Relaxed point defects in PtZn2O4 (Imma)

Each is one defect in a periodic cell, named by the atoms that it adds and removes. Nearby atoms may have rearranged, and its site needn't be the most stable one. Unless it was free, the lattice is the bulk crystal's, which may come from another functional.

O in place of one Pt atom (O49Pt11Zn24, charge -6), loosely relaxed in r2SCAN:
84
Lattice="-5.8821 0 8.6709 -5.8821 0 -8.6709 -2.941 -9.1943 -4.3355" pbc="T T T"
Zn -8.767 -7.427 -9.86
O -7.097 -7.601 -8.663
O -7.235 -4.658 -8.688
Pt -5.894 -3.077 -8.68
O -10.077 -6.96 -8.536
Zn -8.879 -4.704 -7.512
O -11.704 -9.105 -6.693
O -5.875 -9.149 -6.692
Zn -10.279 -7.672 -6.68
O -5.8 -6.289 -6.659
O -5.907 -2.989 -6.651
Zn -7.471 -1.556 -6.66
Zn -7.298 -7.697 -6.529
O -8.802 -9.094 -6.401
O -8.939 -3.082 -6.438
Zn -4.32 -7.841 -6.337
O -8.743 -6.262 -6.331
O -5.947 -0.224 -6.311
Zn -5.849 -4.636 -5.646
O -5.98 -0.032 -4.815
O -7.75 -1.685 -4.46
Pt -8.821 -9.19 -4.386
O -10.148 -7.673 -4.386
O -7.419 -7.716 -4.361
O -13.228 -7.501 -4.428
O -4.361 -7.487 -4.381
O -7.419 -4.649 -4.359
O -4.276 -4.579 -4.39
Pt -8.958 -3.23 -4.428
O -4.179 -1.583 -4.412
Pt -8.773 -6.194 -4.339
O -10.219 -4.824 -4.334
Zn -6.001 -1.443 -3.352
Zn -11.812 -7.613 -3.159
Zn -5.761 -7.644 -3.082
O -2.899 -5.968 -2.384
O -8.884 -3.208 -2.395
O -2.92 -3.175 -2.385
O -8.795 -6.069 -2.309
Zn -7.351 -4.56 -2.256
Zn -4.427 -4.535 -2.28
Zn -10.284 -4.622 -2.166
O -5.911 -3.064 -2.197
O -5.854 -5.951 -2.071
O -11.734 -6.025 -2.017
O -11.769 -3.183 -2.02
Zn -2.868 -1.574 -1.269
Zn -8.976 -1.54 -1.345
Zn -8.721 -7.682 -1.2
O -7.342 -4.502 -0.139
O -4.552 -4.421 -0.126
Pt -5.95 -2.989 -0.146
O -7.288 -1.463 -0.087
O -4.558 -1.523 -0.061
O -10.375 -7.657 -0.028
O -7.125 -7.539 -0.018
Pt -11.681 -6.12 0.005
Pt -5.863 -5.976 -0.032
O -10.354 -4.573 -0.027
O -10.341 -1.694 0.001
O -1.486 -1.738 0.039
Zn -8.806 -4.593 1.246
O -5.975 -2.955 1.841
O -8.775 -9.041 1.908
O -5.87 -6.154 1.975
Zn -10.306 -1.48 1.964
O -5.911 -0.086 1.99
Zn -7.383 -1.505 2.084
Zn -7.341 -7.769 2.238
Zn -4.476 -1.533 2.244
O -3.028 -0.112 2.218
O -8.793 -6.22 2.266
O -8.827 -2.937 2.259
O -8.824 -0.059 2.259
Zn -5.851 -4.52 3.033
O -4.793 -2.268 4.1
O -7.48 -1.539 4.24
Pt -8.782 -6.125 4.279
O -7.396 -4.597 4.294
Pt -8.777 -3.08 4.264
Pt -8.779 0 4.286
Pt -3.01 -0.007 4.266
Zn -5.81 -1.544 5.561
Zn -7.313 -4.581 6.452

O in place of one Pt atom (O49Pt11Zn24, charge -1, atomic moments summing to 0.9 μB), loosely relaxed in r2SCAN:
84
Lattice="-5.8821 0 8.6709 -5.8821 0 -8.6709 -2.941 -9.1943 -4.3355" pbc="T T T"
O -8.984 -9.108 -11.081
Zn -8.809 -7.525 -9.888
O -10.413 -7.678 -8.681
O -7.227 -7.645 -8.669
O -7.213 -4.617 -8.647
Zn -8.819 -4.608 -7.414
O -11.696 -9.144 -6.661
O -5.875 -9.092 -6.661
O -5.886 -2.898 -6.673
O -5.82 -6.276 -6.614
Zn -7.423 -1.557 -6.641
Zn -10.286 -7.68 -6.495
Zn -7.319 -7.667 -6.5
O -8.794 -9.091 -6.365
O -8.803 -6.255 -6.373
O -8.859 -2.985 -6.364
Zn -5.852 -4.577 -5.652
O -13.083 -7.315 -4.374
O -10.154 -4.628 -4.353
O -7.46 -4.615 -4.369
Pt -8.808 -3.093 -4.358
Pt -2.99 -3.047 -4.394
O -7.465 -1.558 -4.38
O -4.332 -1.503 -4.408
Pt -2.958 0 -4.359
O -10.132 -7.678 -4.331
O -7.458 -7.684 -4.334
Pt -8.802 -6.148 -4.347
O -4.328 -4.592 -4.343
Pt -8.814 -0.028 -4.343
O -4.164 -7.66 -4.038
O -3.411 -8.865 -3.837
Zn -11.749 -7.603 -3.054
Zn -5.89 -1.534 -3.083
Zn -6.014 -7.669 -2.958
O -2.956 -3.159 -2.381
O -8.794 -6.057 -2.32
O -2.888 -5.937 -2.272
O -8.796 -3.216 -2.34
Zn -10.262 -4.613 -2.163
Zn -7.338 -4.61 -2.173
Zn -4.411 -4.568 -2.196
O -11.745 -3.168 -2.053
O -11.741 -5.978 -1.98
O -5.864 -6.006 -2.034
O -5.885 -3.165 -2.027
Zn -8.861 -1.582 -1.291
Zn -2.93 -1.547 -1.314
Zn -8.813 -7.693 -1.248
O -10.426 -7.669 -0.032
O -7.201 -7.682 -0.019
Pt -5.88 -6.151 -0.003
Pt -11.741 -6.124 0.021
O -10.394 -4.6 0.016
O -7.222 -4.621 0.005
O -4.537 -4.607 -0.002
Pt -5.884 -3.079 -0.001
Pt -11.767 -3.047 -0.027
O -1.546 -1.884 0.014
O -10.327 -1.739 -0.025
O -4.542 -1.554 -0.007
O -7.219 -1.539 -0.011
Pt -5.871 -0.022 -0.006
Zn -8.809 -4.623 1.302
O -5.882 -6.297 1.993
O -5.904 -2.998 2.024
Zn -10.289 -1.455 1.957
O -5.9 -0.134 2.02
O -8.804 -9.043 2.108
Zn -10.19 -7.73 2.128
Zn -7.377 -1.548 2.149
Zn -4.457 -1.576 2.191
O -8.855 -2.939 2.263
O -8.873 -0.08 2.292
O -2.974 -0.146 2.304
Zn -7.334 -7.819 2.381
O -8.812 -6.241 2.361
Zn -5.897 -4.675 3.043
O -7.497 -4.53 4.281
O -4.263 -1.564 4.329
O -7.513 -1.533 4.29
Pt -8.758 -6.104 4.373
Zn -5.893 -1.499 5.62
Zn -7.33 -4.541 6.485

O in place of one Pt atom (O49Pt11Zn24, charge -3, atomic moments summing to 0.9 μB), loosely relaxed in r2SCAN:
84
Lattice="-5.8821 0 8.6709 -5.8821 0 -8.6709 -2.941 -9.1943 -4.3355" pbc="T T T"
Zn -8.817 -7.449 -9.828
O -10.551 -7.584 -8.704
O -7.099 -7.589 -8.675
O -7.213 -4.615 -8.699
Zn -8.814 -4.582 -7.485
O -11.752 -9.138 -6.714
O -5.891 -9.129 -6.694
O -5.814 -6.274 -6.663
O -5.869 -2.974 -6.698
Zn -7.401 -1.504 -6.732
Zn -10.328 -7.674 -6.565
Zn -7.33 -7.666 -6.556
O -8.829 -9.068 -6.417
Zn -4.38 -7.798 -6.351
O -8.833 -6.24 -6.444
O -8.86 -2.96 -6.436
O -5.878 -0.235 -6.335
Zn -5.839 -4.615 -5.657
O -5.887 -0.054 -4.866
Pt -8.825 -9.185 -4.4
O -10.176 -7.676 -4.391
O -7.477 -7.67 -4.398
O -13.265 -7.509 -4.361
O -4.388 -7.482 -4.371
Pt -8.835 -6.16 -4.408
O -10.209 -4.674 -4.406
O -7.506 -4.616 -4.429
O -4.286 -4.583 -4.366
Pt -8.884 -3.1 -4.426
O -7.613 -1.607 -4.424
O -4.163 -1.599 -4.391
Zn -5.895 -1.454 -3.28
Zn -11.822 -7.628 -3.109
Zn -5.834 -7.609 -3.121
O -8.814 -6.051 -2.387
O -8.839 -3.198 -2.41
O -2.923 -3.197 -2.364
O -2.942 -5.987 -2.312
Zn -7.357 -4.559 -2.258
Zn -13.202 -4.586 -2.197
Zn -10.276 -4.613 -2.208
Zn -4.442 -4.555 -2.243
O -5.917 -5.963 -2.061
O -11.739 -3.172 -2.079
O -5.898 -3.09 -2.123
O -11.735 -6.007 -2.022
Zn -8.83 -7.682 -1.299
Zn -8.903 -1.572 -1.322
Zn -2.866 -1.562 -1.3
O -7.247 -7.642 -0.063
O -4.572 -4.583 -0.056
O -7.283 -4.528 -0.074
Pt -11.74 -3.05 -0.05
Pt -5.9 -3.044 -0.08
O -7.228 -1.514 -0.066
O -4.546 -1.524 -0.067
O -10.395 -7.646 -0.045
Pt -11.682 -6.102 -0.006
Pt -5.964 -6.093 -0.039
O -10.343 -4.563 -0.049
O -10.309 -1.686 -0.017
O -1.445 -1.721 -0.02
Zn -8.827 -4.612 1.253
O -8.829 -9.006 1.947
O -5.942 -6.284 1.968
O -5.888 -2.993 1.951
Zn -10.237 -1.507 1.955
O -5.885 -0.12 1.962
Zn -7.338 -1.543 2.116
Zn -4.42 -1.536 2.096
O -2.977 -0.073 2.244
Zn -7.388 -7.81 2.331
O -8.819 -6.22 2.327
O -8.794 -2.958 2.276
O -8.786 -0.084 2.27
Zn -5.921 -4.655 3.008
O -4.31 -1.557 4.249
Pt -8.815 -6.15 4.328
O -7.42 -4.641 4.321
Pt -8.771 -3.093 4.286
O -7.453 -1.558 4.269
Pt -8.772 -0.008 4.292
Pt -2.993 -0.003 4.269
Zn -5.874 -1.518 5.615

Zn in place of one O atom (O47Pt12Zn25, charge +2), loosely relaxed in r2SCAN:
84
Lattice="-5.8821 0 8.6709 -5.8821 0 -8.6709 -2.941 -9.1943 -4.3355" pbc="T T T"
Zn -8.759 -7.678 -9.956
O -10.415 -7.677 -8.725
O -7.203 -7.674 -8.651
Pt -5.878 -6.114 -8.62
O -7.203 -4.582 -8.636
Zn -8.794 -4.579 -7.378
Zn -10.206 -7.682 -6.698
O -5.817 -0.089 -6.686
O -5.954 -9.117 -6.606
O -11.852 -9.027 -6.558
O -5.955 -6.236 -6.604
O -5.863 -2.947 -6.621
Zn -7.401 -7.678 -6.497
Zn -7.305 -1.523 -6.499
O -8.867 -9.115 -6.372
Zn -4.585 -7.678 -6.404
O -8.871 -6.242 -6.374
O -8.799 -2.939 -6.361
Zn -5.856 -4.588 -5.593
Zn -12.37 -7.665 -5.022
Pt -8.86 -6.128 -4.353
O -10.175 -4.592 -4.352
O -10.272 -7.675 -4.31
O -7.524 -7.676 -4.321
O -4.281 -7.674 -4.319
O -4.231 -4.653 -4.329
O -7.504 -4.636 -4.348
Pt -8.819 -3.075 -4.341
O -4.261 -1.575 -4.302
O -7.483 -1.536 -4.296
Pt -8.812 -0.022 -4.33
Pt -2.938 -0.041 -4.283
Zn -5.919 -7.681 -3.027
Zn -5.849 -1.578 -3.046
Zn -11.295 -7.677 -2.586
O -2.879 -6.07 -2.348
O -8.838 -6.022 -2.333
O -8.801 -3.186 -2.319
O -2.923 -3.212 -2.285
Zn -13.219 -4.611 -2.164
Zn -7.338 -4.606 -2.174
Zn -4.367 -4.632 -2.161
Zn -10.268 -4.55 -2.139
O -11.72 -5.983 -1.965
O -5.852 -6.029 -1.992
O -11.759 -3.182 -2
O -5.861 -3.217 -2.026
Zn -8.831 -7.678 -1.355
Zn -8.822 -1.568 -1.281
Zn -2.922 -1.569 -1.263
O -7.201 -7.678 -0.177
O -10.424 -7.675 -0.015
Pt -5.873 -6.139 0.001
O -10.427 -4.588 0.033
O -7.216 -4.622 0.02
O -4.543 -4.625 0.04
Pt -5.879 -3.087 -0.005
Pt -11.745 -3.042 0.021
O -7.233 -1.567 -0.016
O -10.403 -1.5 -0.014
O -4.565 -1.523 -0.014
O -1.292 -1.503 0.002
Pt -5.919 -0.029 -0.018
Zn -8.837 -4.57 1.279
Zn -7.823 -7.676 1.622
O -5.861 -2.971 2.015
O -5.898 -0.137 2.001
O -5.976 -6.324 2.116
Zn -7.328 -1.606 2.196
Zn -4.398 -1.556 2.161
Zn -10.278 -1.55 2.17
O -8.94 -9.103 2.268
O -8.943 -6.248 2.267
O -8.816 -2.974 2.339
O -2.913 -0.135 2.345
O -8.781 -0.176 2.372
Zn -5.885 -4.585 3.054
Pt -8.767 -9.101 4.308
Pt -8.764 -6.248 4.308
O -7.46 -4.657 4.325
Pt -8.802 -3.115 4.356
O -7.487 -1.568 4.368
O -4.274 -1.539 4.353
Zn -5.897 -1.582 5.613

Zn in place of one O atom (O47Pt12Zn25, charge -2), loosely relaxed in r2SCAN:
84
Lattice="-5.8821 0 8.6709 -5.8821 0 -8.6709 -2.941 -9.1943 -4.3355" pbc="T T T"
Zn -8.775 -7.676 -9.973
O -10.394 -7.673 -8.691
O -7.242 -4.651 -8.665
Pt -5.927 -3.102 -8.693
O -7.201 -7.674 -8.643
Pt -5.86 -6.129 -8.617
Zn -8.814 -4.578 -7.413
O -11.817 -9.071 -6.652
O -5.902 -2.956 -6.696
O -5.843 -0.118 -6.658
O -5.919 -9.111 -6.587
O -5.914 -6.247 -6.587
Zn -7.36 -1.519 -6.621
Zn -10.314 -7.674 -6.51
Zn -7.384 -7.679 -6.499
O -8.854 -9.111 -6.382
Zn -4.483 -7.68 -6.395
O -8.847 -6.238 -6.384
O -8.823 -2.975 -6.33
Zn -5.897 -4.554 -5.614
Pt -14.616 -9.187 -4.374
Pt -8.801 -6.112 -4.358
Pt -2.988 -3.057 -4.361
Pt -8.801 -0.016 -4.358
Zn -12.712 -7.678 -4.34
O -10.138 -7.675 -4.334
O -7.479 -7.675 -4.338
O -4.237 -7.677 -4.335
O -10.16 -4.583 -4.332
O -7.448 -4.534 -4.321
O -4.514 -4.322 -4.301
Pt -8.82 -3.06 -4.331
O -7.478 -1.534 -4.346
O -4.303 -1.505 -4.33
Pt -2.921 -0.025 -4.284
Zn -5.817 -7.678 -3.121
Zn -5.875 -1.573 -3.076
Zn -11.128 -7.676 -2.625
O -2.964 -3.204 -2.363
O -8.829 -6.04 -2.319
O -2.908 -6.038 -2.322
Zn -4.429 -4.639 -2.292
O -8.806 -3.162 -2.298
Zn -7.332 -4.6 -2.198
O -5.878 -6.046 -2.054
Zn -10.265 -4.559 -2.145
O -11.789 -3.216 -2.061
O -5.886 -3.181 -1.998
O -11.71 -6.005 -1.947
Zn -8.747 -7.679 -1.282
Zn -2.953 -1.609 -1.277
Zn -8.829 -1.523 -1.251
O -7.197 -7.676 -0.064
O -10.385 -7.676 -0.013
Pt -5.864 -6.138 -0.024
O -10.392 -4.606 0.004
O -7.233 -4.624 -0.019
O -4.536 -4.621 -0.012
Pt -5.88 -3.097 0.003
O -1.575 -1.839 0.039
O -10.437 -1.607 -0.041
O -7.219 -1.571 0.002
O -4.508 -1.623 0.013
Pt -5.859 -0.044 -0.022
Zn -8.825 -4.59 1.267
Zn -7.526 -7.68 1.942
O -5.93 -6.276 2.018
O -5.867 -2.993 2.035
O -5.883 -0.122 2.015
Zn -4.385 -1.562 2.132
Zn -10.306 -1.537 2.129
O -8.869 -9.111 2.243
O -8.865 -6.247 2.243
Zn -7.325 -1.598 2.192
O -8.848 -2.943 2.273
O -2.932 -0.115 2.283
O -8.769 -0.153 2.388
Zn -5.888 -4.631 3.084
Pt -8.733 -6.167 4.298
O -7.495 -4.551 4.295
O -7.455 -1.551 4.339
O -4.292 -1.531 4.318
Zn -5.887 -1.571 5.6
Zn -7.369 -4.621 6.47

Zn in place of one O atom (O47Pt12Zn25, charge +1, atomic moments summing to 0.9 μB), loosely relaxed in r2SCAN:
84
Lattice="-5.8821 0 8.6709 -5.8821 0 -8.6709 -2.941 -9.1943 -4.3355" pbc="T T T"
Zn -8.75 -7.678 -9.969
O -10.41 -7.678 -8.723
Pt -5.883 -3.065 -8.656
O -7.2 -7.675 -8.643
Pt -5.872 -6.123 -8.614
O -7.214 -4.609 -8.637
Zn -8.797 -4.582 -7.385
Zn -10.227 -7.679 -6.679
O -5.802 -0.102 -6.671
O -5.94 -9.111 -6.603
O -11.851 -9.032 -6.568
O -5.941 -6.238 -6.598
O -5.881 -2.957 -6.636
Zn -7.393 -7.678 -6.494
Zn -7.321 -1.522 -6.549
O -8.87 -9.109 -6.372
O -8.87 -6.245 -6.373
O -8.814 -2.951 -6.354
Zn -4.567 -7.676 -6.339
Zn -5.845 -4.58 -5.581
Zn -12.439 -7.678 -4.992
Pt -14.572 -9.133 -4.359
Pt -8.858 -6.131 -4.354
O -10.179 -4.597 -4.351
O -10.271 -7.676 -4.318
O -7.519 -7.676 -4.32
O -4.225 -7.676 -4.301
O -7.511 -4.637 -4.346
O -4.327 -4.549 -4.306
Pt -8.822 -3.078 -4.342
Pt -2.943 -3.092 -4.32
O -7.487 -1.539 -4.306
O -4.272 -1.546 -4.303
Pt -8.813 -0.018 -4.34
Pt -2.929 -0.032 -4.282
Zn -5.856 -7.678 -3.052
Zn -5.854 -1.575 -3.052
Zn -11.322 -7.674 -2.612
O -2.86 -6.056 -2.333
O -8.838 -6.024 -2.334
O -8.8 -3.187 -2.319
O -2.938 -3.197 -2.298
Zn -13.228 -4.599 -2.163
Zn -7.333 -4.609 -2.18
Zn -4.377 -4.634 -2.204
Zn -10.267 -4.553 -2.134
O -11.716 -5.986 -1.957
O -5.851 -6.031 -1.997
O -11.763 -3.195 -2.009
O -5.873 -3.208 -2.019
Zn -8.836 -7.679 -1.355
Zn -8.831 -1.568 -1.281
Zn -2.908 -1.57 -1.249
O -7.201 -7.677 -0.178
O -10.404 -7.674 0.003
Pt -5.871 -6.143 -0.002
O -10.411 -4.6 0.028
O -7.214 -4.623 0.015
O -4.548 -4.621 0.034
Pt -5.883 -3.082 -0.007
O -10.396 -1.562 -0.012
O -7.237 -1.561 -0.015
O -1.387 -1.609 0.024
O -4.572 -1.522 -0.012
Pt -5.917 -0.028 -0.019
Zn -8.838 -4.567 1.283
Zn -7.832 -7.677 1.619
O -5.863 -2.971 2.015
O -5.897 -0.137 2
O -5.97 -6.323 2.107
Zn -10.288 -1.558 2.171
Zn -7.329 -1.604 2.2
Zn -4.393 -1.556 2.153
O -8.917 -9.118 2.271
O -8.917 -6.234 2.271
O -8.823 -2.961 2.329
O -2.914 -0.13 2.336
O -8.777 -0.169 2.375
Zn -5.894 -4.589 3.053
Pt -8.689 -6.219 4.314
O -7.456 -4.596 4.325
O -4.273 -1.538 4.349
O -7.472 -1.557 4.362
Zn -5.899 -1.586 5.615

Zn in place of one O atom (O47Pt12Zn25, charge -1, atomic moments summing to 0.8 μB), loosely relaxed in r2SCAN:
84
Lattice="-5.8821 0 8.6709 -5.8821 0 -8.6709 -2.941 -9.1943 -4.3355" pbc="T T T"
Zn -8.779 -7.678 -9.981
O -10.399 -7.675 -8.699
O -7.212 -7.675 -8.651
O -7.243 -4.645 -8.666
Pt -5.927 -3.094 -8.694
Pt -5.873 -6.133 -8.633
Zn -8.818 -4.581 -7.415
O -5.913 -2.962 -6.692
O -5.841 -0.125 -6.659
O -11.794 -9.08 -6.643
O -5.904 -9.104 -6.607
Zn -10.292 -7.676 -6.557
O -5.903 -6.251 -6.609
Zn -7.368 -1.521 -6.616
Zn -7.372 -7.676 -6.498
Zn -4.434 -1.557 -6.525
O -8.847 -9.108 -6.38
Zn -4.463 -7.678 -6.395
O -8.847 -6.241 -6.383
O -8.837 -2.968 -6.348
Zn -5.891 -4.567 -5.618
Pt -14.577 -9.193 -4.369
Pt -8.829 -6.125 -4.361
Pt -2.986 -3.062 -4.359
O -7.482 -1.546 -4.352
Pt -8.8 -0.02 -4.352
O -10.207 -7.675 -4.33
O -7.496 -7.675 -4.337
O -4.205 -7.676 -4.328
O -10.175 -4.595 -4.344
O -7.484 -4.583 -4.341
O -4.484 -4.379 -4.312
Pt -8.827 -3.072 -4.347
O -4.303 -1.51 -4.328
Pt -2.932 -0.022 -4.296
Zn -12.686 -7.677 -4.247
Zn -5.806 -7.68 -3.118
Zn -5.88 -1.571 -3.075
Zn -10.99 -7.676 -2.505
O -2.975 -3.195 -2.356
O -8.857 -6.058 -2.324
O -2.906 -6.033 -2.323
Zn -4.434 -4.634 -2.281
O -8.812 -3.185 -2.318
Zn -7.346 -4.614 -2.199
Zn -1.497 -4.603 -2.19
Zn -10.283 -4.556 -2.149
O -11.793 -3.209 -2.057
O -11.73 -6.012 -1.975
O -5.888 -6.05 -2.042
O -5.901 -3.188 -2.012
Zn -8.679 -7.677 -1.262
Zn -8.838 -1.551 -1.275
Zn -2.951 -1.594 -1.278
O -10.397 -7.675 -0.047
O -7.183 -7.676 -0.031
Pt -5.86 -6.137 -0.019
O -10.408 -4.609 -0.001
O -7.226 -4.626 -0.016
O -4.542 -4.61 -0.017
Pt -5.888 -3.086 -0.009
O -1.541 -1.775 0.024
O -10.422 -1.62 -0.036
O -7.234 -1.561 -0.006
O -4.544 -1.575 -0.003
Pt -5.887 -0.031 -0.023
Zn -8.839 -4.594 1.262
Zn -7.493 -7.677 1.988
O -5.914 -6.275 2.025
O -5.872 -2.977 2.02
O -5.914 -0.102 2.013
Zn -4.405 -1.551 2.139
O -8.844 -6.246 2.25
Zn -7.34 -1.603 2.191
O -8.843 -9.106 2.251
O -8.85 -2.951 2.278
O -2.947 -0.112 2.295
O -8.787 -0.146 2.362
Zn -5.897 -4.614 3.061
Pt -8.697 -6.156 4.302
O -7.482 -4.538 4.299
O -7.467 -1.546 4.339
O -4.284 -1.532 4.321
Zn -5.895 -1.565 5.602

Zn in place of one Pt atom (O48Pt11Zn25, charge -2), loosely relaxed in r2SCAN:
84
Lattice="-5.8821 0 8.6709 -5.8821 0 -8.6709 -2.941 -9.1943 -4.3355" pbc="T T T"
Zn -8.824 -7.696 -9.984
O -10.434 -7.656 -8.676
O -7.218 -7.661 -8.676
O -7.237 -4.616 -8.674
Zn -8.8 -4.58 -7.398
O -5.883 -2.979 -6.662
O -11.741 -9.117 -6.65
O -5.911 -9.115 -6.649
O -5.874 -6.266 -6.65
Zn -7.335 -1.478 -6.591
O -5.881 -0.121 -6.61
Zn -10.305 -7.67 -6.504
Zn -7.347 -7.669 -6.507
O -8.826 -9.084 -6.366
Zn -4.399 -7.72 -6.419
O -8.826 -6.236 -6.369
O -8.813 -2.938 -6.369
Zn -5.861 -4.611 -5.639
O -10.157 -4.602 -4.356
O -7.478 -4.606 -4.356
Pt -8.814 -3.061 -4.353
Pt -8.824 -9.193 -4.34
O -10.164 -7.664 -4.335
O -7.484 -7.666 -4.334
O -13.317 -7.578 -4.346
O -4.33 -7.58 -4.344
Pt -8.822 -6.143 -4.342
Pt -2.94 -6.125 -4.33
O -4.304 -4.582 -4.338
Pt -2.951 -3.059 -4.345
O -7.482 -1.535 -4.345
O -4.288 -1.533 -4.348
Pt -2.942 -0.009 -4.339
Zn -11.83 -7.637 -3.083
Zn -5.817 -7.636 -3.085
Zn -5.874 -1.526 -3.08
O -8.823 -6.034 -2.315
O -2.944 -6.02 -2.296
O -8.813 -3.192 -2.331
O -2.952 -3.186 -2.324
Zn -10.293 -4.594 -2.167
Zn -7.354 -4.601 -2.171
Zn -4.413 -4.604 -2.172
Zn -1.472 -4.6 -2.171
O -11.754 -6.011 -2.018
O -5.893 -6.008 -2.012
O -11.763 -3.179 -2.046
O -5.885 -3.166 -2.028
Zn -8.834 -7.674 -1.262
Zn -8.888 -1.564 -1.259
Zn -2.876 -1.56 -1.26
O -10.425 -7.666 0.005
O -7.223 -7.662 0.003
Pt -11.757 -6.131 0.004
Pt -5.893 -6.129 0.01
O -10.4 -4.616 -0.003
O -7.233 -4.593 0.013
O -4.546 -4.596 0.014
Pt -11.758 -3.07 -0.009
Pt -5.885 -3.065 -0.001
O -10.372 -1.617 0.002
O -1.39 -1.621 0.005
O -7.218 -1.533 -0.009
O -4.547 -1.534 -0.009
Zn -11.763 -0.002 -0.002
Zn -8.846 -4.587 1.3
O -5.893 -6.259 2.026
O -5.881 -2.962 2.025
O -5.88 -0.114 2.021
Zn -10.307 -1.479 2.078
Zn -7.359 -1.528 2.166
Zn -4.402 -1.529 2.161
O -8.824 -9.076 2.27
Zn -7.37 -7.719 2.25
O -8.823 -6.219 2.321
O -8.832 -2.932 2.309
O -8.795 -0.082 2.306
O -2.966 -0.082 2.306
Zn -5.904 -4.617 3.056
O -7.469 -4.577 4.331
O -7.484 -1.538 4.334
O -4.277 -1.541 4.332
Pt -2.942 -0.005 4.332
Zn -5.882 -1.502 5.644

Zn in place of one Pt atom (O48Pt11Zn25, charge -1, atomic moments summing to 0.9 μB), loosely relaxed in r2SCAN:
84
Lattice="-5.8821 0 8.6709 -5.8821 0 -8.6709 -2.941 -9.1943 -4.3355" pbc="T T T"
Zn -8.826 -7.7 -9.979
O -10.432 -7.659 -8.674
O -7.222 -7.658 -8.675
O -7.232 -4.614 -8.674
Zn -8.801 -4.579 -7.4
O -11.753 -9.114 -6.656
O -5.897 -9.115 -6.654
O -5.861 -6.269 -6.65
O -5.881 -2.979 -6.673
Zn -7.344 -1.484 -6.587
O -5.882 -0.137 -6.613
Zn -10.298 -7.671 -6.504
Zn -7.352 -7.669 -6.506
O -8.825 -9.085 -6.366
Zn -4.406 -7.714 -6.421
O -8.825 -6.233 -6.368
O -8.802 -2.93 -6.369
Zn -5.866 -4.614 -5.63
O -10.161 -4.599 -4.355
O -7.475 -4.601 -4.356
Pt -8.816 -3.063 -4.354
Pt -8.823 -9.193 -4.34
O -10.16 -7.662 -4.336
O -7.487 -7.663 -4.336
O -13.32 -7.58 -4.343
O -4.33 -7.586 -4.343
Pt -8.822 -6.131 -4.344
Pt -2.946 -6.14 -4.331
O -4.302 -4.588 -4.338
Pt -2.949 -3.071 -4.347
O -7.481 -1.534 -4.348
O -4.28 -1.532 -4.35
Zn -11.819 -7.635 -3.087
Zn -5.827 -7.634 -3.085
Zn -5.874 -1.529 -3.08
O -8.824 -6.032 -2.316
O -2.942 -6.026 -2.31
O -8.82 -3.19 -2.336
O -2.946 -3.191 -2.328
Zn -10.289 -4.596 -2.169
Zn -7.354 -4.6 -2.171
Zn -4.417 -4.602 -2.17
Zn -1.471 -4.599 -2.17
O -11.759 -6.006 -2.013
O -5.886 -6.009 -2.006
O -11.764 -3.171 -2.033
O -5.883 -3.167 -2.026
Zn -8.829 -7.672 -1.265
Zn -8.879 -1.564 -1.258
Zn -2.886 -1.562 -1.254
Pt -11.764 -9.188 -0.004
O -10.419 -7.664 0.009
O -7.222 -7.664 0.006
Pt -11.755 -6.133 0.006
Pt -5.891 -6.131 0.012
O -10.406 -4.608 -0.002
O -7.234 -4.597 0.013
O -4.543 -4.599 0.014
Pt -11.769 -3.06 -0.015
Pt -5.885 -3.073 0.002
O -10.377 -1.613 0.001
O -1.387 -1.616 0.004
O -7.217 -1.535 -0.007
O -4.549 -1.537 -0.007
Zn -8.842 -4.583 1.288
O -5.904 -6.268 2.028
O -5.881 -2.965 2.026
O -5.88 -0.115 2.022
Zn -10.299 -1.483 2.08
Zn -7.362 -7.713 2.247
Zn -7.353 -1.529 2.166
Zn -4.409 -1.529 2.162
O -8.823 -9.061 2.271
O -8.824 -6.218 2.33
O -8.845 -2.928 2.309
O -8.808 -0.083 2.311
O -2.954 -0.084 2.312
Zn -5.902 -4.618 3.058
O -7.473 -4.588 4.333
O -7.491 -1.537 4.334
O -4.278 -1.539 4.332
Pt -2.942 -0.005 4.33
Zn -5.883 -1.497 5.635
Zn -5.883 -0.002 8.668
